Relaxed point defects in AlS (R3m)

Each is one defect in a periodic cell, named by the atoms that it adds and removes. Nearby atoms may have rearranged, and its site needn't be the most stable one. Unless it was free, the lattice is the bulk crystal's, which may come from another functional.

One interstitial H atom (Al24HS24, atomic moments summing to 0.3 μB), relaxed in r2SCAN+rVV10:
49
Lattice="10.6898 0 0 1.7816 7.2004 7.939 5.3449 -5.1431 7.939" pbc="T T T"
Al 3.57 -0.003 2.448
Al 7.127 0.004 2.451
Al 10.687 0.008 2.45
S 5.351 -1.032 3.5
S 8.907 -1.035 3.491
S 12.473 -1.017 3.495
S 3.569 2.068 3.474
S 7.137 2.055 3.507
S 10.69 2.058 3.504
S 5.343 -3.082 6.741
S 12.478 -3.087 6.738
S 3.561 0.005 6.749
S 7.088 0.003 6.736
S 10.722 0.002 6.749
S 5.338 3.101 6.743
S 12.475 3.1 6.737
S 8.91 -3.072 6.771
S 8.906 3.054 6.794
Al 8.902 0.932 7.747
Al 10.701 -2.055 7.806
Al 14.253 -2.061 7.793
Al 7.124 -2.045 7.806
Al 5.325 1.05 7.795
Al 12.489 1.055 7.797
Al 3.559 4.13 7.793
Al 7.12 4.118 7.798
Al 10.696 4.11 7.8
H 8.876 -0.332 9.094
Al 10.704 -2.059 10.378
Al 14.255 -2.063 10.39
Al 7.127 -2.047 10.38
Al 8.902 0.927 10.433
Al 5.326 1.049 10.386
Al 12.49 1.053 10.385
Al 7.122 4.115 10.384
Al 10.696 4.106 10.384
Al 14.25 4.127 10.39
S 7.088 0.002 11.447
S 10.723 -0.002 11.431
S 14.252 0.001 11.433
S 5.341 3.098 11.438
S 8.907 3.05 11.389
S 12.477 3.097 11.446
S 8.908 1.042 14.687
S 12.476 1.028 14.683
S 16.031 1.026 14.694
Al 7.123 2.068 15.734
Al 10.695 2.056 15.735
Al 14.252 2.064 15.733

One interstitial H atom (Al48HS48, charge +1), relaxed in r2SCAN+rVV10:
97
Lattice="-3.5633 10.2863 7.939 10.6898 2.0573 -7.939 -5.3449 11.3149 -7.939" pbc="T T T"
H 5.327 13.382 -14.696
Al 5.341 13.374 -13.008
S 3.502 12.312 -12.352
S 5.345 7.202 -9.115
S 0.006 10.285 -9.115
S 3.567 10.285 -9.117
S 7.128 10.289 -9.119
S -1.776 13.375 -9.13
S 1.784 13.371 -9.113
S 5.349 13.371 -9.12
S 0.001 16.458 -9.112
S 3.566 16.455 -9.112
S 1.783 19.537 -9.127
Al 8.867 5.17 -8.064
Al 3.563 8.228 -8.069
Al 7.119 8.238 -8.069
Al -1.737 11.341 -8.062
Al 1.793 11.313 -8.068
Al 5.347 11.311 -8.071
Al 0.009 14.403 -8.069
Al 3.567 14.397 -8.068
Al 1.785 17.476 -8.069
Al 7.082 2.083 -5.482
Al 1.781 5.145 -5.48
Al 5.334 5.151 -5.477
Al 8.865 5.172 -5.482
Al -3.561 8.175 -5.48
Al 0.005 8.225 -5.481
Al 3.562 8.23 -5.48
Al 7.117 8.239 -5.48
Al -1.736 11.34 -5.481
Al 1.792 11.315 -5.479
Al 5.344 11.319 -5.482
Al -3.521 14.425 -5.48
Al 0.011 14.401 -5.474
Al 3.569 14.396 -5.475
Al -1.778 17.486 -5.477
Al 1.786 17.474 -5.474
Al 0.002 20.526 -5.48
S 3.561 4.116 -4.433
S 7.12 4.12 -4.419
S -1.776 7.193 -4.43
S 1.781 7.201 -4.434
S 5.343 7.204 -4.433
S -3.507 10.254 -4.424
S 0.008 10.284 -4.432
S 3.567 10.287 -4.435
S 7.125 10.293 -4.434
S -5.347 13.441 -4.415
S -1.777 13.375 -4.416
S 1.785 13.37 -4.433
S 5.348 13.371 -4.428
S -3.565 16.464 -4.433
S 0 16.457 -4.433
S 3.567 16.454 -4.432
S -1.786 19.543 -4.433
S 1.783 19.536 -4.417
S 0 2.118 -1.185
S 1.782 5.147 -1.173
S -1.783 5.152 -1.174
S 0.001 8.231 -1.173
S 3.562 8.229 -1.173
S -1.781 11.314 -1.18
S 1.776 11.316 -1.173
S 5.291 11.285 -1.187
S -3.559 14.399 -1.177
S 0.001 14.403 -1.176
S 3.56 14.405 -1.188
S -5.342 17.481 -1.176
S -1.782 17.488 -1.176
S -7.077 20.546 -1.173
Al 1.824 3.109 -0.124
Al -0.001 6.18 -0.126
Al 3.566 6.172 -0.128
Al 5.347 9.212 -0.123
Al -1.783 9.26 -0.132
Al 1.777 9.258 -0.126
Al -3.557 12.343 -0.132
Al -0.009 12.348 -0.13
Al 3.523 12.369 -0.124
Al -5.337 15.42 -0.129
Al -1.78 15.431 -0.13
Al 1.773 15.437 -0.131
Al -7.125 18.463 -0.122
Al -3.558 18.511 -0.127
Al -0.002 6.179 2.457
Al -1.784 9.26 2.453
Al 1.777 9.259 2.457
Al -3.566 12.342 2.457
Al -0.012 12.348 2.459
Al -5.339 15.419 2.461
S -1.786 5.154 3.505
S -0.002 8.232 3.501
S -1.787 11.313 3.506
S 1.771 11.316 3.506
S -3.56 14.396 3.503
Al -3.569 10.289 7.439

One interstitial H atom (Al48HS48, charge -1), relaxed in r2SCAN+rVV10:
97
Lattice="-3.5633 10.2863 7.939 10.6898 2.0573 -7.939 -5.3449 11.3149 -7.939" pbc="T T T"
Al 5.346 13.366 -13.428
S 3.56 12.342 -12.385
S 5.366 7.186 -9.168
S 1.78 13.392 -9.176
S 0.006 10.28 -9.089
S 3.564 10.281 -9.096
S 7.13 10.28 -9.117
S -1.777 13.371 -9.113
S 5.341 13.368 -9.116
S -0.002 16.457 -9.119
S 3.567 16.455 -9.105
S 1.781 19.544 -9.118
Al 8.911 5.139 -8.077
Al 3.595 8.209 -8.063
Al 7.115 8.215 -8.079
Al -1.776 11.31 -8.06
Al 5.346 11.309 -8.063
Al 1.788 11.352 -8.065
Al 0.021 14.392 -8.075
Al 3.544 14.385 -8.074
Al 1.782 17.485 -8.074
H 1.77 9.265 -6.298
Al 7.123 2.059 -5.488
Al 1.782 5.139 -5.478
Al 8.906 5.142 -5.491
Al 5.333 5.189 -5.484
Al -3.511 8.209 -5.48
Al 7.078 8.212 -5.485
Al 0.139 8.306 -5.53
Al 3.43 8.304 -5.532
Al 1.783 11.144 -5.535
Al -1.78 11.312 -5.477
Al 5.343 11.311 -5.479
Al -3.559 14.398 -5.489
Al 0.042 14.36 -5.481
Al 3.524 14.361 -5.484
Al -1.774 17.476 -5.487
Al 1.789 17.479 -5.49
Al 0.011 20.567 -5.487
S 7.119 4.12 -4.458
S 0.005 16.441 -4.457
S 3.576 16.447 -4.477
S 1.795 19.543 -4.457
S 3.573 4.104 -4.446
S -1.738 7.223 -4.436
S 1.785 7.153 -4.395
S 5.304 7.221 -4.443
S -3.573 10.28 -4.448
S -0.04 10.306 -4.391
S 3.604 10.302 -4.392
S 7.137 10.279 -4.448
S 1.781 13.316 -4.439
S -5.346 13.37 -4.447
S -1.783 13.38 -4.447
S 5.343 13.375 -4.448
S -3.566 16.457 -4.446
S -1.774 19.537 -4.443
S 0.005 2.052 -1.186
S -1.774 5.14 -1.18
S 1.784 5.14 -1.183
S 0.007 8.227 -1.184
S 3.565 8.226 -1.181
S -1.783 11.313 -1.181
S 1.785 11.307 -1.183
S 5.347 11.31 -1.183
S -3.564 14.403 -1.177
S 0.004 14.397 -1.176
S 3.568 14.393 -1.18
S -5.364 17.477 -1.235
S -1.779 17.485 -1.155
S -7.124 20.567 -1.173
Al 1.786 3.082 -0.137
Al 0.003 6.17 -0.137
Al 3.566 6.168 -0.135
Al -1.78 9.252 -0.139
Al 1.786 9.253 -0.133
Al 5.348 9.253 -0.135
Al -3.569 12.345 -0.138
Al 0.003 12.341 -0.139
Al 3.565 12.339 -0.136
Al -1.78 15.427 -0.122
Al 1.786 15.443 -0.139
Al -5.343 15.453 -0.134
Al -7.109 18.5 -0.135
Al -3.593 18.49 -0.123
Al -1.783 9.253 2.447
Al -3.576 12.347 2.447
Al 0.001 12.342 2.448
Al -0.005 6.17 2.451
Al 1.789 9.251 2.454
Al -5.332 15.477 2.456
S -1.793 5.144 3.481
S 0.002 8.228 3.495
S -1.786 11.314 3.488
S 1.781 11.309 3.496
S -3.57 14.395 3.493
Al -3.56 10.281 7.803

One interstitial Ag atom (AgAl24S24, charge -1), relaxed in r2SCAN+rVV10:
49
Lattice="10.6898 0 0 1.7816 7.2004 7.939 5.3449 -5.1431 7.939" pbc="T T T"
Al 10.696 -0.094 2.455
Al 3.592 -0.005 2.458
Al 7.173 -0.011 2.457
S 12.508 -1.082 3.472
S 5.379 -1.035 3.478
S 7.147 2.049 3.491
S 10.779 1.974 3.453
S 3.633 2.057 3.492
S 8.909 -0.983 3.593
S 3.648 -0.061 6.406
S 10.644 -0.067 6.647
S 12.497 3.163 6.619
S 8.916 -3.094 6.768
S 12.512 -3.102 6.806
S 7.123 0.014 6.814
S 5.361 3.046 6.792
S 8.926 3.053 6.829
S 10.712 6.128 6.756
S 5.349 -3.093 6.883
Al 12.49 1.027 7.409
Al 10.709 -2.068 7.799
Al 7.164 -2.029 7.841
Al 14.248 -1.944 7.793
Al 5.26 0.957 7.786
Al 3.571 4.094 7.788
Al 7.139 4.095 7.828
Al 8.998 1.019 7.893
Al 10.736 4.01 7.892
Ag 13.811 0.284 9.392
Al 11.639 1.547 9.859
Al 7.199 -2.043 10.412
Al 10.741 -2.002 10.377
Al 8.919 1.014 10.418
Al 14.234 4.048 10.37
Al 7.128 4.102 10.397
Al 10.682 4.176 10.426
Al 14.325 -2.012 10.588
Al 5.343 0.936 10.622
S 10.738 0.036 11.412
S 5.348 3.076 11.446
S 12.449 3.089 11.423
S 7.191 -0.028 11.524
S 8.895 3.098 11.451
S 14.449 -0.135 11.83
S 8.934 1.028 14.713
S 12.495 1.019 14.729
Al 7.113 1.99 15.765
Al 14.314 2.013 15.754
Al 10.711 2.056 15.757

One interstitial Ag atom (AgAl24S24, charge -3), loosely relaxed in r2SCAN+rVV10:
49
Lattice="10.6898 0 0 1.7816 7.2004 7.939 5.3449 -5.1431 7.939" pbc="T T T"
Al 10.682 0.017 2.419
Al 7.225 0.07 2.414
Al 3.608 -0.023 2.473
S 3.637 2.094 3.418
S 5.394 -1.021 3.512
S 8.933 -1.011 3.493
S 12.513 -1.043 3.497
S 7.075 2.026 3.645
S 10.849 1.987 3.609
S 3.566 0.181 6.283
S 10.618 -0.04 6.649
S 12.483 3.225 6.64
S 8.912 -3.063 6.84
S 12.494 -3.081 6.78
S 5.316 -3.04 6.828
S 7.081 0.026 6.822
S 8.92 3.07 6.816
S 5.371 3.1 6.876
Al 12.506 1.049 7.383
Al 5.135 0.922 7.706
Al 7.095 -2.023 7.848
Al 10.759 -2.023 7.819
Al 3.558 4.188 7.776
Al 7.166 4.172 7.83
Al 8.952 1.017 7.862
Al 10.722 4.084 7.854
Al 14.224 -2.761 8.317
Ag 13.867 -0.181 9.161
Al 11.839 1.414 9.886
Al 14.255 4.146 10.341
Al 7.167 -2.016 10.403
Al 10.793 -1.982 10.377
Al 9.001 1.057 10.371
Al 10.717 4.071 10.363
Al 7.172 4.162 10.385
Al 5.229 0.889 10.496
Al 14.314 -2.083 10.833
S 5.358 3.062 11.318
S 7.167 0.037 11.417
S 10.757 0.035 11.432
S 8.914 3.105 11.447
S 12.529 3.066 11.388
S 14.451 -0.086 11.906
S 12.464 1.043 14.67
S 16.034 1.03 14.715
S 8.925 1.081 14.67
Al 10.707 2.04 15.762
Al 7.077 2.095 15.784
Al 14.289 2.077 15.77

One interstitial Ag atom (AgAl24S24, charge -2, atomic moments summing to 0.2 μB), relaxed in r2SCAN+rVV10:
49
Lattice="10.6898 0 0 1.7816 7.2004 7.939 5.3449 -5.1431 7.939" pbc="T T T"
Al 7.225 0.098 2.379
Al 10.642 0.087 2.391
Al 3.584 -0.004 2.467
S 8.929 -1.024 3.447
S 3.567 2.098 3.443
S 5.388 -0.976 3.513
S 12.473 -0.979 3.506
S 10.768 2.058 3.641
S 7.06 2.054 3.65
S 3.485 0.279 6.428
S 10.659 -0.012 6.746
S 12.476 3.212 6.703
S 5.313 -3.114 6.778
S 12.5 -3.1 6.791
S 8.898 -3.048 6.813
S 7.096 0.013 6.78
S 8.901 3.092 6.754
S 5.376 3.156 6.827
S 10.687 6.162 6.797
Al 5.227 1.025 7.652
Al 12.434 1.13 7.686
Al 10.748 -2.06 7.821
Al 7.05 -2.05 7.823
Al 8.919 1.04 7.814
Al 10.69 4.095 7.826
Al 3.559 4.196 7.794
Al 7.167 4.194 7.816
Al 14.262 -3.061 8.374
Ag 14.152 -0.565 8.816
Al 7.1 -2.019 10.392
Al 10.73 -2.039 10.386
Al 5.217 0.969 10.396
Al 12.512 1.013 10.365
Al 8.944 1.077 10.355
Al 10.717 4.08 10.358
Al 7.182 4.206 10.385
Al 14.255 4.205 10.37
Al 14.252 -1.976 10.835
S 5.368 3.114 11.31
S 10.703 0.021 11.41
S 7.108 0.057 11.383
S 8.924 3.111 11.442
S 12.519 3.105 11.411
S 14.259 0.16 11.823
S 8.953 1.049 14.621
S 12.428 1.044 14.632
Al 7.17 2.03 15.735
Al 14.21 2.04 15.73
Al 10.692 2.065 15.746

One interstitial Ag atom (AgAl24S24, atomic moments summing to 0.2 μB), relaxed in r2SCAN+rVV10:
49
Lattice="10.6898 0 0 1.7816 7.2004 7.939 5.3449 -5.1431 7.939" pbc="T T T"
Al 10.685 0.007 2.448
Al 7.115 -0.097 2.453
Al 3.567 0.01 2.491
S 7.127 2.069 3.368
S 8.919 -1.027 3.529
S 12.461 -1.013 3.512
S 3.577 2.088 3.495
S 10.67 2.075 3.473
S 5.332 -1.006 3.581
Ag 7.089 4.11 5.107
S 5.355 -3.095 6.713
S 8.896 -3.108 6.724
S 12.465 -3.12 6.727
S 3.578 0.022 6.704
S 7.115 -0.011 6.722
S 10.674 0.018 6.715
S 12.478 3.115 6.727
S 5.359 3.107 6.879
S 8.924 3.087 6.858
S 7.111 6.121 6.879
Al 10.683 -2.052 7.722
Al 14.252 -2.05 7.711
Al 12.477 1.04 7.726
Al 7.127 -2.066 7.782
Al 5.37 1.004 7.834
Al 8.865 0.978 7.832
Al 3.525 4.126 7.85
Al 10.731 4.142 7.849
Al 7.173 4.054 8.049
Al 10.652 -2.057 10.278
Al 14.282 -2.057 10.275
Al 12.486 1.067 10.293
Al 7.127 -2.052 10.376
Al 5.439 1.092 10.374
Al 8.79 1.068 10.37
Al 10.693 4.117 10.429
Al 14.244 4.112 10.436
Al 7.157 4.083 10.551
S 10.691 0.013 11.314
S 14.256 0 11.335
S 7.116 -0.025 11.488
S 5.315 3.089 11.52
S 8.959 3.06 11.528
S 12.476 3.055 11.459
S 8.914 1.025 14.717
S 16.037 1.023 14.691
Al 7.126 2.07 15.736
Al 14.276 2.035 15.765
Al 10.663 2.076 15.783

One interstitial Ag atom (AgAl48S48, charge +1), relaxed in r2SCAN+rVV10:
97
Lattice="-3.5633 10.2863 7.939 10.6898 2.0573 -7.939 -5.3449 11.3149 -7.939" pbc="T T T"
Al 5.337 13.379 -13.407
S 3.571 12.352 -12.328
S 5.379 7.181 -9.167
S -0.016 10.297 -9.18
S 3.585 10.295 -9.185
S 1.782 13.404 -9.178
S 7.148 10.285 -9.122
S -1.785 13.386 -9.136
S 5.349 13.381 -9.14
S -0.01 16.47 -9.109
S 3.557 16.463 -9.13
S 1.768 19.549 -9.109
Al 3.582 8.219 -8.186
Al 1.787 11.335 -8.188
Al 8.914 5.14 -8.059
Al 7.129 8.224 -8.074
Al -1.793 11.324 -8.113
Al 5.352 11.321 -8.111
Al 0.004 14.4 -8.087
Al 3.561 14.405 -8.094
Al 1.783 17.488 -8.066
Al -0.046 8.2 -5.626
Al 3.608 8.204 -5.619
Al 1.786 11.368 -5.623
Al 1.782 5.081 -5.524
Al 5.343 5.145 -5.481
Al 8.905 5.145 -5.467
Al -3.56 8.229 -5.493
Al 7.123 8.228 -5.48
Al -1.839 11.349 -5.524
Al 5.396 11.344 -5.521
Al -3.571 14.406 -5.467
Al 0.003 14.399 -5.492
Al 3.568 14.402 -5.501
Al 1.789 17.483 -5.477
Al 7.133 2.069 -5.419
Al -1.778 17.47 -5.422
Al 0.016 20.579 -5.423
S 1.78 7.215 -4.583
S 0.011 10.28 -4.59
S 3.549 10.28 -4.575
S -1.759 7.208 -4.462
S 1.787 13.349 -4.461
S 3.559 4.133 -4.416
S 7.118 4.137 -4.409
S 5.318 7.215 -4.45
S -3.562 10.285 -4.439
S 7.107 10.28 -4.416
S -5.349 13.376 -4.419
S -1.779 13.373 -4.439
S 5.343 13.37 -4.443
S -3.565 16.448 -4.386
S 0.02 16.441 -4.417
S 3.575 16.452 -4.445
S -1.745 19.523 -4.357
S 1.807 19.537 -4.417
Ag 1.759 9.254 -2.816
S 0.001 2.058 -1.173
S -1.767 5.145 -1.164
S 1.782 5.151 -1.155
S -1.772 11.309 -1.162
S 5.34 11.312 -1.156
S -3.569 14.392 -1.204
S 0.013 14.382 -1.187
S 3.57 14.388 -1.165
S -5.371 17.472 -1.24
S -1.777 17.463 -1.244
S -7.138 20.572 -1.197
S 0.019 8.236 -1.021
S 3.543 8.241 -1.025
S 1.785 11.294 -1.026
Al -3.577 18.503 -0.251
Al -5.347 15.431 -0.156
Al -1.782 15.416 -0.174
Al 1.783 3.079 -0.124
Al 0.002 6.118 -0.064
Al 3.564 6.124 -0.069
Al -1.824 9.283 -0.072
Al 5.388 9.283 -0.07
Al -3.57 12.347 -0.137
Al -0.041 12.367 -0.074
Al 3.61 12.368 -0.066
Al 1.786 15.429 -0.137
Al -7.122 18.515 -0.148
Al 1.784 9.258 0.119
Al -5.343 15.426 2.437
Al -0.007 6.159 2.522
Al -1.79 9.265 2.517
Al -3.559 12.341 2.46
Al -0.011 12.347 2.515
Al 1.783 9.257 2.659
S -1.806 5.138 3.532
S -3.563 14.403 3.496
S -0.034 8.212 3.586
S -1.795 11.323 3.551
S 1.779 11.353 3.585
Al -3.555 10.291 7.815

One interstitial N atom (Al24NS24, charge -3), loosely relaxed in r2SCAN+rVV10:
49
Lattice="10.6898 0 0 1.7816 7.2004 7.939 5.3449 -5.1431 7.939" pbc="T T T"
Al 7.108 -0.368 2.188
Al 3.655 -0.081 2.38
Al 10.62 -0.069 2.39
S 12.479 -1.047 3.385
S 3.576 2.006 3.408
S 10.677 2.016 3.411
S 8.908 -1.049 3.542
S 5.345 -1.067 3.561
S 7.128 1.955 3.566
S 12.472 -3.06 6.563
S 8.921 3.106 6.734
S 5.343 -3.053 6.783
S 8.91 -3.058 6.784
S 3.56 0.026 6.808
S 7.127 0.032 6.764
S 10.695 0.001 6.803
S 5.389 3.152 6.755
S 12.414 3.153 6.753
Al 3.556 4.056 7.748
Al 10.788 -2.125 7.786
Al 14.155 -2.099 7.771
Al 7.126 -2.019 7.797
Al 5.354 1.142 7.772
Al 8.913 1.095 7.789
Al 12.457 1.145 7.779
Al 7.431 4.439 7.958
Al 10.375 4.441 7.978
N 8.897 5.438 8.806
Al 10.802 -2.189 10.364
Al 14.135 -2.187 10.358
Al 7.128 -2.083 10.363
Al 5.341 1.029 10.361
Al 8.912 1.029 10.363
Al 12.469 1.032 10.365
Al 14.242 4.046 10.351
Al 7.077 4.094 10.414
Al 10.748 4.092 10.429
S 14.254 -0.07 11.347
S 10.69 -0.061 11.354
S 7.131 -0.028 11.403
S 8.911 3.055 11.446
S 5.301 3.034 11.491
S 12.509 3.031 11.514
S 12.398 1.077 14.43
S 16.114 1.082 14.469
S 8.915 1.039 14.733
Al 14.234 1.934 15.598
Al 7.069 2.034 15.691
Al 10.776 2.026 15.688

One interstitial N atom (Al24NS24, charge -1), loosely relaxed in r2SCAN+rVV10:
49
Lattice="10.6898 0 0 1.7816 7.2004 7.939 5.3449 -5.1431 7.939" pbc="T T T"
Al 10.65 -0.022 2.454
Al 3.524 0.071 2.46
Al 7.118 0.065 2.48
S 10.565 2.139 3.281
S 5.321 -1.027 3.445
S 8.881 -1.038 3.508
S 12.446 -0.992 3.521
S 3.553 2.097 3.527
S 7.037 1.95 3.802
S 12.413 -3.185 6.48
S 3.61 0.097 6.557
S 8.92 -3.045 6.748
S 12.458 3.109 6.734
S 7.145 0.013 6.777
S 5.33 3.109 6.815
S 8.916 3.076 6.751
S 7.106 6.182 6.823
S 10.75 -0.027 6.863
S 5.234 -3.002 7.012
Al 13.951 -1.913 7.597
Al 7.187 -2.03 7.836
Al 5.322 1.006 7.796
Al 8.934 1.021 7.821
Al 12.587 1.015 7.805
Al 7.142 4.107 7.816
Al 10.691 4.105 7.808
Al 3.519 4.158 7.804
Al 10.911 -2.124 7.874
N 13.048 -1.559 9.112
Al 12.585 0.967 10.333
Al 10.862 -2.139 10.36
Al 7.165 -2.021 10.392
Al 5.314 1.003 10.409
Al 8.927 1.028 10.394
Al 7.141 4.104 10.383
Al 10.683 4.101 10.4
Al 14.201 4.145 10.396
Al 13.933 -1.921 10.638
S 10.75 -0.029 11.331
S 7.136 0.029 11.449
S 5.332 3.103 11.387
S 12.45 3.076 11.424
S 8.905 3.081 11.462
S 14.281 0.106 11.644
S 16.019 1.026 14.717
S 8.889 1.077 14.686
Al 14.249 2.126 15.732
Al 7.098 2.038 15.774
Al 10.659 2.136 15.75

One interstitial N atom (Al48NS48, charge +1), relaxed in r2SCAN+rVV10:
97
Lattice="-3.5633 10.2863 7.939 10.6898 2.0573 -7.939 -5.3449 11.3149 -7.939" pbc="T T T"
Al 5.339 13.37 -13.414
S 3.54 12.354 -12.388
S 3.734 10.38 -9.513
S -1.804 13.344 -9.162
S 3.531 16.403 -9.152
S 7.162 10.319 -9.125
S 5.39 13.38 -9.132
S 0.001 16.384 -9.137
S 1.745 19.505 -9.108
S -0.018 10.223 -9.039
S 5.188 7.326 -8.744
S 1.809 13.152 -8.735
Al 3.329 8.582 -8.235
Al 1.972 10.913 -8.233
Al 8.87 5.151 -8.069
Al -1.818 11.329 -8.061
Al 5.369 11.326 -8.103
Al 1.763 17.432 -8.077
Al 7.186 8.296 -8.043
Al -0.077 14.355 -8.039
Al 3.65 14.398 -8.037
N 2.537 9.679 -6.77
Al 7.107 2.094 -5.474
Al 1.798 5.109 -5.484
Al 5.284 5.097 -5.492
Al 8.868 5.15 -5.471
Al -0.131 8.137 -5.499
Al -3.584 8.2 -5.49
Al 7.182 8.297 -5.499
Al -1.827 11.33 -5.485
Al -3.573 14.373 -5.471
Al -0.076 14.362 -5.491
Al 3.644 14.403 -5.488
Al -1.768 17.447 -5.469
Al 1.765 17.435 -5.487
Al -0.024 20.566 -5.481
Al 5.365 11.328 -5.432
Al 3.323 8.585 -5.303
Al 1.97 10.918 -5.305
S 5.184 7.331 -4.796
S 1.805 13.156 -4.791
S 1.728 7.21 -4.49
S -0.025 10.223 -4.513
S 1.759 19.507 -4.465
S 3.543 4.115 -4.37
S 7.08 4.152 -4.396
S -1.86 7.149 -4.375
S 8.864 7.193 -4.392
S -3.575 10.258 -4.434
S 7.158 10.319 -4.415
S -1.804 13.342 -4.378
S -5.377 13.372 -4.436
S 5.387 13.382 -4.402
S -3.574 16.439 -4.443
S 0.01 16.395 -4.401
S 3.525 16.417 -4.389
S -1.786 19.513 -4.423
S 3.729 10.381 -4.023
S -0.028 2.056 -1.161
S -1.816 5.137 -1.209
S 1.767 5.128 -1.157
S 0.006 8.214 -1.172
S 3.557 8.191 -1.171
S -1.758 11.321 -1.184
S -0.01 14.389 -1.227
S 3.517 14.434 -1.2
S -5.42 17.425 -1.239
S -7.133 20.554 -1.174
S 1.779 11.307 -1.15
S 5.339 11.319 -1.138
S -3.57 14.411 -1.149
S -1.828 17.494 -1.115
Al 1.773 3.062 -0.128
Al 3.576 6.128 -0.125
Al -0.03 6.152 -0.125
Al 1.786 9.234 -0.117
Al 5.322 9.243 -0.121
Al -1.75 9.275 -0.122
Al -3.528 12.343 -0.123
Al 0.002 12.353 -0.116
Al 3.55 12.375 -0.124
Al -5.401 15.399 -0.135
Al -1.759 15.392 -0.121
Al 1.724 15.381 -0.101
Al -3.694 18.422 -0.118
Al -7.153 18.484 -0.145
Al -0.034 6.149 2.473
Al 1.785 9.241 2.471
Al -1.751 9.278 2.467
Al -3.531 12.347 2.466
Al 0.005 12.355 2.48
Al -5.402 15.404 2.47
S 0.004 8.213 3.512
S -1.764 11.324 3.529
S 1.788 11.31 3.511
S -3.575 14.415 3.489
Al -3.561 10.284 7.823

One interstitial N atom (Al48NS48, atomic moments summing to 0.4 μB), loosely relaxed in r2SCAN+rVV10:
97
Lattice="-3.5633 10.2863 7.939 10.6898 2.0573 -7.939 -5.3449 11.3149 -7.939" pbc="T T T"
Al 5.345 13.371 -13.415
S 3.542 12.361 -12.397
S 3.672 10.396 -9.462
S 7.129 10.311 -9.114
S -1.792 13.347 -9.142
S 5.356 13.386 -9.106
S -0.007 16.414 -9.131
S 3.528 16.423 -9.139
S 1.744 19.531 -9.117
S 0.014 10.23 -9.019
S 1.786 13.219 -8.945
S 5.191 7.301 -8.806
Al 3.3 8.52 -8.256
Al 8.867 5.145 -8.069
Al 1.969 10.971 -8.064
Al -1.792 11.315 -8.059
Al 5.319 11.317 -8.099
Al -0.013 14.351 -8.061
Al 3.556 14.384 -8.054
Al 1.76 17.46 -8.08
Al 7.151 8.28 -8.047
N 2.569 9.419 -6.772
Al 7.098 2.084 -5.475
Al 1.781 5.141 -5.479
Al 5.281 5.1 -5.492
Al 8.862 5.15 -5.472
Al -0.071 8.135 -5.497
Al -3.581 8.211 -5.486
Al 7.147 8.285 -5.496
Al 1.963 10.979 -5.475
Al -1.788 11.317 -5.484
Al -3.572 14.378 -5.475
Al -0.017 14.351 -5.487
Al 3.553 14.383 -5.484
Al -1.789 17.456 -5.476
Al 1.758 17.455 -5.488
Al -0.033 20.572 -5.479
Al 5.319 11.318 -5.443
Al 3.294 8.525 -5.283
S 5.184 7.302 -4.741
S 1.78 13.223 -4.596
S 0.015 10.224 -4.525
S 1.751 19.525 -4.463
S 3.529 4.109 -4.391
S 7.078 4.142 -4.405
S -1.847 7.165 -4.392
S 1.711 7.172 -4.38
S 8.861 7.199 -4.406
S -3.565 10.272 -4.437
S 7.129 10.315 -4.422
S -5.379 13.376 -4.441
S -1.8 13.351 -4.405
S 5.357 13.388 -4.437
S -3.592 16.444 -4.445
S -0.009 16.416 -4.428
S 3.52 16.428 -4.41
S -1.8 19.519 -4.432
S 3.668 10.402 -4.079
S -0.027 2.056 -1.158
S -1.828 5.133 -1.2
S 1.757 5.123 -1.154
S -0.011 8.214 -1.161
S 3.549 8.197 -1.163
S -1.778 11.316 -1.187
S -0.028 14.391 -1.209
S 3.516 14.429 -1.195
S -5.408 17.448 -1.227
S -1.847 17.461 -1.229
S -7.126 20.557 -1.182
S 1.769 11.306 -1.144
S 5.339 11.328 -1.135
S -3.582 14.41 -1.148
Al 1.781 3.056 -0.127
Al -0.043 6.147 -0.13
Al 3.563 6.133 -0.125
Al 1.774 9.236 -0.117
Al -1.78 9.271 -0.125
Al 5.319 9.252 -0.122
Al -3.552 12.342 -0.126
Al -0.017 12.349 -0.121
Al 3.545 12.371 -0.123
Al -5.401 15.416 -0.133
Al -1.779 15.429 -0.131
Al 1.721 15.389 -0.106
Al -3.634 18.422 -0.118
Al -7.148 18.495 -0.142
Al -0.042 6.156 2.465
Al 1.769 9.238 2.466
Al -1.781 9.274 2.464
Al -3.554 12.344 2.456
Al -0.017 12.347 2.474
Al -5.405 15.417 2.463
S -0.017 8.218 3.511
S -1.786 11.319 3.528
S 1.768 11.304 3.504
S -3.585 14.41 3.476
Al -3.551 10.282 7.822

One interstitial Fe atom (Al24FeS24, charge +2, atomic moments summing to 3.7 μB), loosely relaxed in r2SCAN+rVV10:
49
Lattice="10.6898 0 0 1.7816 7.2004 7.939 5.3449 -5.1431 7.939" pbc="T T T"
Al 10.689 0.002 2.439
Al 3.566 -0.006 2.452
Al 7.124 -0.044 2.488
S 8.917 -1.029 3.51
S 12.47 -1.026 3.484
S 3.572 2.06 3.491
S 7.114 2.124 3.463
S 10.675 2.06 3.498
S 5.339 -0.988 3.574
Fe 7.119 4.1 5.153
S 5.354 -3.086 6.71
S 8.903 -3.107 6.704
S 12.467 -3.1 6.707
S 3.58 0.022 6.708
S 10.678 0.012 6.709
S 12.466 3.109 6.727
S 7.136 -0.005 6.784
S 5.438 3.129 6.809
S 8.839 3.113 6.818
S 7.137 6.082 6.807
Al 10.679 -2.065 7.717
Al 14.257 -2.056 7.716
Al 12.471 1.033 7.723
Al 7.131 -2.092 7.789
Al 5.344 0.977 7.821
Al 8.924 0.982 7.825
Al 3.537 4.157 7.789
Al 10.707 4.154 7.805
Al 7.152 4.123 8.072
Al 10.639 -2.087 10.284
Al 14.292 -2.092 10.298
Al 12.459 1.068 10.304
Al 7.121 -2.076 10.385
Al 5.371 1.061 10.445
Al 8.884 1.059 10.443
Al 10.676 4.114 10.404
Al 14.263 4.117 10.394
Al 7.125 4.107 10.622
S 10.738 -0.05 11.417
S 14.191 -0.042 11.42
S 12.473 3.075 11.413
S 7.127 -0.015 11.46
S 5.3 3.074 11.532
S 8.948 3.072 11.533
S 8.906 1.036 14.655
S 16.028 1.04 14.677
Al 7.127 2.075 15.718
Al 10.656 2.066 15.728
Al 14.289 2.083 15.751
